Relaxed structures: I4/mmm Gd2BiO2(001) on F-43m ZnSe(100)

2 cells of Gd2BiO2(001) on 2 of ZnSe(100), with [110] along [001]; the film is strained by +2.8% and +2.8% in the plane and −1.4% along its normal. The learned potential PET-MAD placed the film on the substrate, for up to three pairs of terminations. DFT then relaxed up to 6 Å on each side of the interface, with the rest of the substrate held and the rest of the film rigid, and the same atoms of each slab alone.

The interface (4 Bi, 8 Gd, 8 O, 14 Se and 14 Zn atoms), relaxed in r2SCAN+rVV10:
48
Lattice="3.9914 3.9914 0 -3.9914 3.9914 0 0 0 44.8" pbc="T T F"
Zn 1.99 2.002 7.197
Se -0.246 1.996 7.321
Se 0.238 5.988 7.316
Zn -0.005 3.993 8.784
Zn 3.988 3.991 8.783
Se -2 4.002 10.213
Se 1.991 3.98 10.212
Zn -1.996 1.996 11.624
Zn 1.996 1.996 11.624
Se 0 1.996 13.035
Se 0 5.987 13.035
Zn 0 0 14.446
Zn 0 3.991 14.446
Se -1.996 3.991 15.858
Se 1.996 3.991 15.858
Zn -1.996 1.996 17.269
Zn 1.996 1.996 17.269
Se 0 1.996 18.68
Se 0 5.987 18.68
Zn -3.939 3.991 20.086
Zn -0.019 3.991 20.087
Se 2.015 3.991 21.428
Se -1.975 3.991 21.528
Zn 2.025 2.108 22.921
Zn 2.025 5.875 22.92
Se 0.04 1.986 24.362
Se 0.04 5.996 24.362
Zn -1.868 3.991 24.552
Gd -3.797 3.991 26.768
Gd 0.083 3.991 26.765
O 2.132 3.991 27.702
O 0.144 1.996 27.809
O 0.143 5.986 27.809
O -1.852 3.991 27.885
Gd -1.853 1.962 28.925
Gd -1.853 6.02 28.925
Bi -3.846 3.991 31.101
Bi 0.145 3.991 31.101
Gd -1.867 1.996 33.281
Gd -1.867 5.987 33.281
O 0.132 1.997 34.321
O -1.864 3.992 34.319
O 2.127 3.992 34.319
O 0.132 5.988 34.321
Gd -3.863 3.992 35.368
Gd 0.128 3.992 35.368
Bi -1.865 1.994 37.802
Bi -1.865 5.986 37.802

The strained slab of I4/mmm Gd2BiO2(001) alone (4 Bi, 8 Gd and 8 O atoms), relaxed in r2SCAN+rVV10:
20
Lattice="3.9914 3.9914 0 -3.9914 3.9914 0 0 0 24" pbc="T T F"
Gd -3.768 3.985 6.55
Gd 0.223 3.985 6.55
O 0.223 1.989 7.455
O -1.772 3.985 7.455
O 2.219 3.985 7.455
O 0.223 5.981 7.455
Gd -1.772 1.989 8.689
Gd -1.772 5.981 8.689
Bi -3.769 3.985 10.676
Bi 0.223 3.985 10.676
Gd -1.789 1.989 12.855
Gd -1.789 5.981 12.855
O 0.21 1.99 13.895
O -1.787 3.986 13.893
O 2.205 3.986 13.893
O 0.21 5.982 13.895
Gd -3.786 3.985 14.942
Gd 0.206 3.985 14.942
Bi -1.787 1.988 17.376
Bi -1.787 5.979 17.376

The interface (4 Bi, 8 Gd, 8 O, 14 Se and 14 Zn atoms), relaxed in r2SCAN+rVV10:
48
Lattice="3.9914 3.9914 0 -3.9914 3.9914 0 0 0 46.08" pbc="T T F"
Se -0.01 1.993 6.779
Zn -0.003 0.492 8.505
Zn 0 3.499 8.502
Se -1.997 3.993 9.822
Se 1.991 3.994 9.825
Zn -1.974 5.989 11.252
Zn 1.976 5.99 11.254
Se 0 1.996 12.659
Se 0 5.987 12.659
Zn 0 0 14.07
Zn 0 3.991 14.07
Se -1.996 3.991 15.481
Se 1.996 3.991 15.481
Zn -1.996 1.996 16.892
Zn 1.996 1.996 16.892
Se 0 1.996 18.303
Se 0 5.987 18.303
Zn 0 0 19.715
Zn 0 3.991 19.715
Se -1.986 3.994 21.126
Se 1.987 3.994 21.122
Zn -1.977 1.991 22.537
Zn -1.976 5.997 22.538
Se 0.017 1.843 23.974
Se 0.018 6.149 23.974
Zn -0.415 3.996 24.815
Zn 3.229 3.999 25.816
Se -1.705 4.001 26.769
Gd 0.326 1.996 28.259
Gd 0.326 6.014 28.259
O 0.366 4.005 29.33
O -1.656 1.983 29.351
O -3.665 4.005 29.361
O -1.656 6.027 29.35
Gd -1.645 4.005 30.394
Gd 2.331 4.005 30.454
Bi 0.34 2.01 32.678
Bi 0.34 6.001 32.678
Gd -1.673 4.006 34.857
Gd 2.319 4.006 34.857
O -1.67 2.011 35.896
O -3.665 4.007 35.897
O 0.327 4.007 35.897
O -1.67 6.002 35.896
Gd 0.322 2.01 36.945
Gd 0.322 6.002 36.945
Bi -1.67 4.004 39.379
Bi 2.321 4.004 39.379

The interface (4 Bi, 8 Gd, 8 O, 14 Se and 14 Zn atoms), relaxed in r2SCAN+rVV10:
48
Lattice="3.9914 3.9914 0 -3.9914 3.9914 0 0 0 44.8" pbc="T T F"
Se -0.01 1.993 6.612
Zn -0.003 0.492 8.338
Zn 0 3.499 8.335
Se -1.997 3.993 9.656
Se 1.991 3.994 9.659
Zn -1.974 5.989 11.086
Zn 1.976 5.99 11.087
Se 0 1.996 12.492
Se 0 5.987 12.492
Zn 0 0 13.903
Zn 0 3.991 13.903
Se -1.996 3.991 15.315
Se 1.996 3.991 15.315
Zn -1.996 1.996 16.726
Zn 1.996 1.996 16.726
Se 0 1.996 18.137
Se 0 5.987 18.137
Zn 0 0 19.548
Zn 0 3.991 19.548
Se -1.993 3.998 20.946
Se 1.999 3.962 20.962
Zn -1.981 1.997 22.319
Zn -1.984 5.961 22.4
Se -0.024 1.963 23.771
Se 0.053 5.953 23.766
Zn 3.94 3.946 25.19
Zn 0.099 3.951 25.195
Se -1.973 4.365 26.423
Bi 2.027 3.494 27.107
Bi -1.943 2.314 28.107
Gd 0.065 0.292 29.906
Gd 0.058 4.286 29.908
O 2.058 4.321 30.927
O 0.089 2.315 30.97
O -1.935 4.331 30.952
O 0.034 6.308 30.974
Gd -1.933 2.32 32.059
Gd 2.057 2.321 32.094
Bi 0.063 0.327 34.175
Bi 0.063 4.319 34.175
Gd -1.937 2.325 36.158
Gd 2.054 2.325 36.158
O 0.063 2.325 37.375
O -1.934 4.321 37.378
O 2.057 4.321 37.378
O 0.063 6.317 37.375
Gd 0.062 0.331 38.239
Gd 0.062 4.322 38.239

The strained slab of I4/mmm Gd2BiO2(001) alone (4 Bi, 8 Gd and 8 O atoms), relaxed in r2SCAN+rVV10:
20
Lattice="3.9914 3.9914 0 -3.9914 3.9914 0 0 0 24" pbc="T T F"
Bi 2.402 2.984 6.483
Bi 1.749 5.997 6.626
Gd 0.074 0.267 9.105
Gd 0.128 4.286 9.09
O 0.102 2.285 10.124
O -1.894 4.284 10.111
O 2.092 4.277 10.191
O 0.095 6.27 10.173
Gd -1.888 2.298 11.245
Gd 2.086 2.268 11.255
Bi 0.099 0.278 13.385
Bi 0.099 4.27 13.385
Gd -1.902 2.276 15.368
Gd 2.09 2.276 15.368
O 0.098 2.276 16.584
O -1.899 4.272 16.587
O 2.092 4.272 16.587
O 0.098 6.268 16.584
Gd 0.097 0.282 17.448
Gd 0.097 4.273 17.448
